Relaxed surfaces of AlBe3N3 (P63/mmc)

Miller indices refer to the conventional cell with roughly a = 2.9 Å, c = 14.1 Å. A slab's termination, or an adsorbate's site, needn't be the most stable one. Unless it was free, the lattice is the bulk crystal's, which may come from another functional.

A (10-10) slab (10 Al, 30 Be and 30 N atoms), relaxed in r2SCAN:
70
Lattice="2.8389 0 0 0 14.4379 0 0 0 27.0322" pbc="T T F"
N 1.427 3.671 7.029
Be 1.427 2.084 7.135
Be 1.427 5.243 7.189
N 0.008 1.268 7.753
Be 0.008 3.603 7.802
N 0.008 6.095 7.825
Al 1.427 0.13 8.553
Al 1.427 7.165 8.65
N 0.008 13.298 9.219
N 0.008 8.446 9.406
Be 0.008 10.203 9.422
Be 0.008 1.96 9.458
N 0.008 3.615 9.493
Be 0.008 5.255 9.464
Be 1.427 12.38 9.564
N 1.427 10.746 9.929
N 1.427 1.174 10.231
Be 1.427 3.59 10.307
N 1.427 6.029 10.277
Be 1.427 9.034 10.288
Al 0.008 14.323 10.975
Al 0.008 7.153 11.108
Be 1.427 11.166 11.686
N 1.427 8.37 11.849
Be 1.427 1.882 11.865
Be 1.427 5.225 11.947
N 1.427 13.215 11.858
N 1.427 3.571 11.953
N 0.008 10.878 12.521
Be 0.008 9.212 12.617
N 0.008 1.172 12.677
N 0.008 6.004 12.723
Be 0.008 12.548 12.655
Be 0.008 3.492 12.783
Al 1.427 7.214 13.494
Al 1.427 14.433 13.494
Be 0.008 10.936 14.204
Be 0.008 1.88 14.332
N 0.008 8.424 14.264
N 0.008 13.256 14.31
Be 0.008 5.216 14.371
N 0.008 3.55 14.466
Be 1.427 9.202 15.04
N 1.427 10.857 15.034
N 1.427 1.212 15.129
N 1.427 6.057 15.138
Be 1.427 12.546 15.122
Be 1.427 3.261 15.301
Al 0.008 7.274 15.879
Al 0.008 0.105 16.012
Be 1.427 5.394 16.699
N 1.427 8.399 16.711
Be 1.427 10.838 16.681
N 1.427 13.254 16.756
N 1.427 3.682 17.058
Be 1.427 2.048 17.423
Be 0.008 9.172 17.523
N 0.008 10.813 17.494
Be 0.008 12.467 17.53
Be 0.008 4.224 17.565
N 0.008 5.982 17.581
N 0.008 1.13 17.768
Al 1.427 7.262 18.337
Al 1.427 14.297 18.434
N 0.008 8.332 19.162
Be 0.008 10.825 19.185
N 0.008 13.16 19.234
Be 1.427 9.185 19.798
Be 1.427 12.344 19.852
N 1.427 10.757 19.958

A (11-28) slab (20 Al, 60 Be and 60 N atoms), relaxed in r2SCAN:
140
Lattice="4.9171 0 0 0 18.3685 0 0 0 26.0269" pbc="T T F"
Be 1.26 6.309 7.334
Be 3.657 15.493 7.334
N 1.82 4.894 7.605
N 3.097 14.078 7.605
Be 3.617 0.071 7.773
N 0.889 7.759 7.8
Be 1.3 9.256 7.773
N 4.028 16.943 7.8
N 3.386 1.553 8.146
Al 2.658 3.283 8.124
N 1.531 10.737 8.146
Al 2.26 12.467 8.124
Be 3.178 5.496 8.345
Be 1.739 14.68 8.345
Be 4.373 8.066 8.551
Be 0.544 17.25 8.551
N 4.094 4.19 8.896
N 0.823 13.374 8.896
Be 0.805 4.626 9.093
N 3.338 6.914 9.104
Be 4.112 13.811 9.093
N 1.579 16.098 9.104
Al 4.902 2.079 9.179
Al 0.015 11.263 9.179
Be 1.664 7.229 9.358
Be 3.253 16.413 9.358
N 0.826 0.308 9.484
N 4.091 9.492 9.484
N 1.585 3.038 9.714
N 3.332 12.223 9.714
Al 2.45 1.215 10.05
Al 2.468 10.399 10.05
Be 4.149 5.815 10.176
N 0.873 5.966 10.193
Be 0.768 14.999 10.176
N 4.044 15.15 10.193
Be 3.313 8.097 10.286
Be 1.604 17.281 10.286
Be 3.355 3.712 10.394
Be 1.562 12.896 10.394
N 1.701 8.594 10.64
N 3.216 17.778 10.64
N 4.067 2.194 10.918
N 0.85 11.378 10.918
Al 4.858 0.373 11.278
Be 0.805 7.18 11.327
Al 0.059 9.557 11.278
Be 4.112 16.364 11.327
Be 0.822 2.798 11.398
N 3.285 5.028 11.375
Be 1.643 5.081 11.356
Be 4.095 11.982 11.398
N 1.632 14.212 11.375
Be 3.274 14.265 11.356
N 4.124 7.784 11.77
N 0.794 16.969 11.77
N 1.628 1.37 12.048
N 3.289 10.554 12.048
N 0.826 4.13 12.431
Be 3.272 6.32 12.422
N 4.091 13.314 12.431
Be 1.645 15.504 12.422
Be 3.274 1.934 12.49
Be 4.106 4.201 12.54
Al 2.471 8.727 12.457
Be 1.643 11.118 12.49
Be 0.812 13.385 12.54
Al 2.447 17.912 12.457
N 1.63 6.887 12.87
N 3.287 16.071 12.87
N 4.088 0.483 13.156
N 0.829 9.668 13.156
Be 1.647 3.169 13.487
Be 0.816 5.436 13.537
Be 3.27 12.354 13.487
Be 4.101 14.62 13.537
Be 0.813 1.051 13.605
N 3.285 3.24 13.596
Al 4.905 7.827 13.57
Be 4.104 10.235 13.605
N 1.632 12.424 13.596
Al 0.012 17.011 13.57
N 4.086 6 13.979
N 0.831 15.185 13.979
N 3.252 8.77 14.257
N 1.665 17.954 14.257
Be 3.28 4.572 14.629
Be 1.637 13.756 14.629
Be 3.264 0.19 14.7
N 0.827 2.342 14.652
Be 4.102 2.289 14.671
Al 2.399 6.997 14.749
Be 1.653 9.374 14.7
Be 0.815 11.474 14.671
N 4.091 11.526 14.652
Al 2.518 16.181 14.749
N 1.608 5.177 15.109
N 3.309 14.361 15.109
N 0.757 7.961 15.387
N 4.16 17.145 15.387
Be 0.896 3.658 15.633
Be 4.021 12.842 15.633
Be 4.062 8.457 15.741
Be 0.855 17.641 15.741
N 3.331 1.404 15.834
N 1.586 10.588 15.834
Be 1.69 1.555 15.851
Be 3.227 10.739 15.851
Al 4.908 6.155 15.977
Al 0.009 15.34 15.977
N 4.044 4.332 16.313
N 0.873 13.516 16.313
N 3.285 7.063 16.543
N 1.632 16.247 16.543
Be 4.122 0.141 16.669
Be 0.795 9.326 16.669
Al 2.444 5.291 16.848
Al 2.473 14.475 16.848
N 0.879 0.456 16.923
Be 3.264 2.744 16.934
N 4.038 9.641 16.923
Be 1.653 11.928 16.934
N 1.635 3.18 17.131
N 3.282 12.364 17.131
Be 3.002 8.488 17.476
Be 1.915 17.673 17.476
Be 0.72 1.874 17.682
Be 4.197 11.059 17.682
Al 0.199 4.088 17.903
N 0.927 5.817 17.881
Al 4.718 13.272 17.903
N 3.99 15.001 17.881
N 1.569 8.796 18.227
N 3.348 17.98 18.227
Be 1.159 7.299 18.254
Be 3.758 16.483 18.254
N 4.278 2.476 18.422
N 0.639 11.66 18.422
Be 3.718 1.061 18.693
Be 1.199 10.245 18.693
